Relaxed surfaces of Cr3O5 (Cmcm)

Miller indices refer to the conventional cell with roughly a = 3.7 Å, b = 9.6 Å, c = 9.6 Å. A slab's termination, or an adsorbate's site, needn't be the most stable one. Unless it was free, the lattice is the bulk crystal's, which may come from another functional.

A (110) slab (18 Cr and 30 O atoms, net moment 48 μB), relaxed in r2SCAN with the first 16 atoms held:
48
Lattice="5.0992 0 0 0 9.5676 0 0 0 23.471" pbc="T T F"
O 4.661 5.459 10.641
O 4.661 8.893 10.641
O 0.152 2.392 10.875
Cr 0.64 7.176 11.069
Cr 1.073 0.576 11.241
Cr 1.073 4.208 11.241
O 1.876 5.887 11.56
O 1.876 8.465 11.56
O 2.757 1.103 11.911
O 2.757 3.681 11.911
Cr 3.56 5.36 12.23
Cr 3.56 8.992 12.23
Cr 3.992 2.392 12.402
O 4.48 7.176 12.596
O 5.07 0.675 12.83
O 5.07 4.109 12.83
O 1.03 5.487 7.225
O 1.03 8.865 7.225
O 1.625 2.392 7.53
Cr 2 7.176 7.726
Cr 2.419 0.589 7.809
Cr 2.419 4.195 7.809
O 3.309 5.883 8.026
O 3.309 8.469 8.026
O 4.191 1.117 8.304
O 4.191 3.666 8.304
Cr 4.962 5.359 8.68
Cr 4.962 8.992 8.68
Cr 0.302 2.392 8.866
O 0.726 7.176 9.126
O 1.351 0.661 9.347
O 1.351 4.123 9.347
O 3.281 5.444 14.124
O 3.281 8.907 14.124
O 3.907 2.392 14.345
Cr 4.33 7.176 14.605
Cr 4.77 0.575 14.791
Cr 4.77 4.208 14.791
O 0.442 5.901 15.167
O 0.442 8.45 15.167
O 1.323 1.099 15.445
O 1.323 3.685 15.445
Cr 2.633 2.392 15.745
Cr 2.213 5.373 15.662
Cr 2.213 8.978 15.662
O 3.007 7.176 15.941
O 3.602 0.703 16.246
O 3.602 4.081 16.246

A (100) slab (36 Cr and 60 O atoms, net moment 96 μB), relaxed in r2SCAN with the first 32 atoms held:
96
Lattice="9.4771 0 0 0 9.5676 0 0 0 23.698" pbc="T T F"
Cr 8.139 0.576 10.907
O 2.964 0.675 10.907
O 0.474 1.103 10.907
Cr 1.803 2.392 10.907
O 7.148 2.392 10.907
O 0.474 3.681 10.907
O 2.964 4.109 10.907
Cr 8.139 4.208 10.907
Cr 1.338 5.36 10.907
O 6.513 5.459 10.907
O 9.003 5.887 10.907
O 2.329 7.176 10.907
Cr 7.674 7.176 10.907
O 9.003 8.465 10.907
O 6.513 8.893 10.907
Cr 1.338 8.992 10.907
Cr 3.4 0.576 12.791
O 7.702 0.675 12.791
O 5.213 1.103 12.791
O 2.41 2.392 12.791
Cr 6.542 2.392 12.791
O 5.213 3.681 12.791
O 7.702 4.109 12.791
Cr 3.4 4.208 12.791
Cr 6.077 5.36 12.791
O 1.775 5.459 12.791
O 4.265 5.887 12.791
Cr 2.935 7.176 12.791
O 7.067 7.176 12.791
O 4.265 8.465 12.791
O 1.775 8.893 12.791
Cr 6.077 8.992 12.791
O 0.45 1.103 6.977
O 0.45 3.681 6.977
O 9.027 5.887 6.977
O 9.027 8.465 6.977
Cr 8.116 0.579 7.203
O 2.87 0.704 7.192
O 2.87 4.08 7.192
Cr 8.116 4.204 7.203
Cr 1.361 5.363 7.203
O 6.607 5.487 7.192
O 6.607 8.864 7.192
Cr 1.361 8.988 7.203
Cr 1.783 2.392 7.263
O 7.285 2.392 7.255
O 2.192 7.176 7.255
Cr 7.694 7.176 7.263
Cr 3.409 0.589 8.974
O 7.695 0.653 9.038
O 5.216 1.107 8.967
Cr 6.549 2.392 8.987
O 5.216 3.677 8.967
O 7.695 4.13 9.038
Cr 3.409 4.194 8.974
O 1.782 5.437 9.038
Cr 6.068 5.373 8.974
O 4.262 5.891 8.967
Cr 2.928 7.176 8.987
O 4.262 8.461 8.967
O 1.782 8.914 9.038
Cr 6.068 8.978 8.974
O 2.432 2.392 9.06
O 7.045 7.176 9.06
O 7.17 2.392 14.638
O 2.307 7.176 14.638
Cr 8.148 0.589 14.724
O 2.956 0.653 14.66
O 0.477 1.107 14.731
Cr 1.81 2.392 14.711
O 0.477 3.677 14.731
O 2.956 4.13 14.66
Cr 8.148 4.194 14.724
Cr 1.329 5.373 14.724
O 6.521 5.437 14.66
O 9 5.891 14.731
Cr 7.667 7.176 14.711
O 9 8.461 14.731
O 6.521 8.914 14.66
Cr 1.329 8.978 14.724
O 2.547 2.392 16.443
Cr 6.521 2.392 16.435
Cr 2.956 7.176 16.435
O 6.93 7.176 16.443
Cr 3.377 0.579 16.495
O 7.609 0.704 16.506
O 7.609 4.08 16.506
Cr 3.377 4.204 16.495
Cr 6.1 5.363 16.495
O 1.869 5.487 16.506
O 1.869 8.864 16.506
Cr 6.1 8.988 16.495
O 5.189 1.103 16.721
O 5.189 3.681 16.721
O 4.289 5.887 16.721
O 4.289 8.465 16.721

A (023) slab (24 Cr and 40 O atoms, net moment 64 μB), relaxed in r2SCAN:
64
Lattice="3.7672 0 0 1.8836 17.1355 0 0 0 24.5768" pbc="T T F"
O 3.767 2.78 7.194
O 1.884 8.111 7.605
O 3.767 5.849 7.761
O 1.884 0.648 7.961
Cr 1.884 6.377 8.035
O 1.884 11.773 8.032
Cr 3.767 1.193 8.108
Cr 1.884 9.777 8.308
Cr 3.767 12.18 8.441
Cr 3.767 3.977 8.506
O 3.767 10.121 8.535
O 1.884 4.383 8.76
Cr 3.767 16.029 8.784
O 3.767 14.08 8.851
O 1.884 16.441 9.01
O 3.767 2.349 9.519
O 1.884 6.687 9.807
O 1.884 9.718 10.264
O 3.767 12.031 10.252
O 3.767 4.614 10.589
Cr 3.767 10.192 10.615
Cr 1.884 5.003 10.717
O 3.767 15.886 10.715
Cr 3.767 13.845 10.788
O 1.884 14.153 11.14
Cr 1.884 16.2 11.064
Cr 1.884 7.878 11.253
Cr 3.767 2.712 11.362
O 3.767 8.299 11.393
O 3.767 0.872 11.645
O 1.884 3.203 11.709
O 1.884 6.226 12.16
O 3.767 10.608 12.416
O 3.767 13.631 12.868
O 1.884 15.962 12.932
O 1.884 8.535 13.183
Cr 1.884 14.122 13.215
Cr 3.767 8.956 13.323
O 3.767 2.681 13.436
Cr 3.767 0.634 13.513
Cr 1.884 2.989 13.788
O 1.884 0.947 13.862
Cr 3.767 11.831 13.86
Cr 1.884 6.641 13.962
O 1.884 12.22 13.988
O 1.884 4.803 14.324
O 3.767 7.116 14.313
O 3.767 10.146 14.77
O 1.884 14.485 15.057
O 3.767 0.393 15.567
O 1.884 2.754 15.726
Cr 1.884 0.805 15.793
O 3.767 12.451 15.817
O 1.884 6.713 16.042
Cr 1.884 4.654 16.136
Cr 1.884 12.857 16.07
Cr 3.767 7.057 16.268
O 3.767 5.06 16.545
Cr 3.767 10.457 16.542
Cr 1.884 15.641 16.469
O 3.767 16.186 16.616
O 1.884 10.985 16.815
O 3.767 8.723 16.971
O 1.884 14.054 17.383

A (011) slab (24 Cr and 40 O atoms, net moment 64 μB), relaxed in r2SCAN:
64
Lattice="3.7672 0 0 0 13.4668 0 0 0 27.8036" pbc="T T F"
O 0 10.106 7.305
O 1.884 12.336 7.565
Cr 1.884 10.576 7.67
Cr 0 8.185 7.89
O 1.884 8.471 7.957
O 0 6.418 8.212
Cr 1.884 0.334 8.617
O 1.884 2.312 8.73
O 0 0.593 8.894
Cr 0 2.616 9.201
O 1.884 10.499 9.479
O 0 8.324 9.792
O 0 4.356 9.975
Cr 0 6.239 9.996
Cr 1.884 8.668 10.039
O 1.884 6.664 10.493
O 1.884 13.336 10.517
Cr 0 0.256 10.953
O 0 2.129 10.956
Cr 1.884 11.344 11.155
O 0 11.719 11.359
O 1.884 9.545 11.701
Cr 0 3.837 11.82
O 0 5.841 12.098
O 1.884 4.063 12.21
Cr 1.884 6.082 12.512
O 0 0.305 12.786
O 1.884 11.602 13.167
Cr 0 11.971 13.394
O 1.884 7.719 13.495
Cr 1.884 9.558 13.567
O 0 3.222 13.811
O 0 9.988 13.992
Cr 1.884 3.652 14.236
O 1.884 5.492 14.308
Cr 0 1.24 14.41
O 1.884 1.609 14.636
O 0 12.906 15.017
Cr 1.884 7.129 15.292
O 1.884 9.148 15.594
O 0 7.37 15.706
Cr 0 9.374 15.984
O 1.884 3.666 16.103
O 0 1.492 16.445
Cr 1.884 1.867 16.649
O 0 11.082 16.848
Cr 0 12.955 16.851
O 1.884 6.547 17.311
O 1.884 13.342 17.287
Cr 1.884 4.543 17.765
Cr 0 6.972 17.807
O 0 8.855 17.828
O 0 4.887 18.012
O 1.884 2.712 18.325
Cr 0 10.595 18.602
O 0 12.618 18.91
O 1.884 10.898 19.074
Cr 1.884 12.877 19.187
O 0 6.793 19.592
O 1.884 4.74 19.847
Cr 0 5.025 19.913
Cr 1.884 2.635 20.133
O 1.884 0.875 20.239
O 0 3.105 20.499
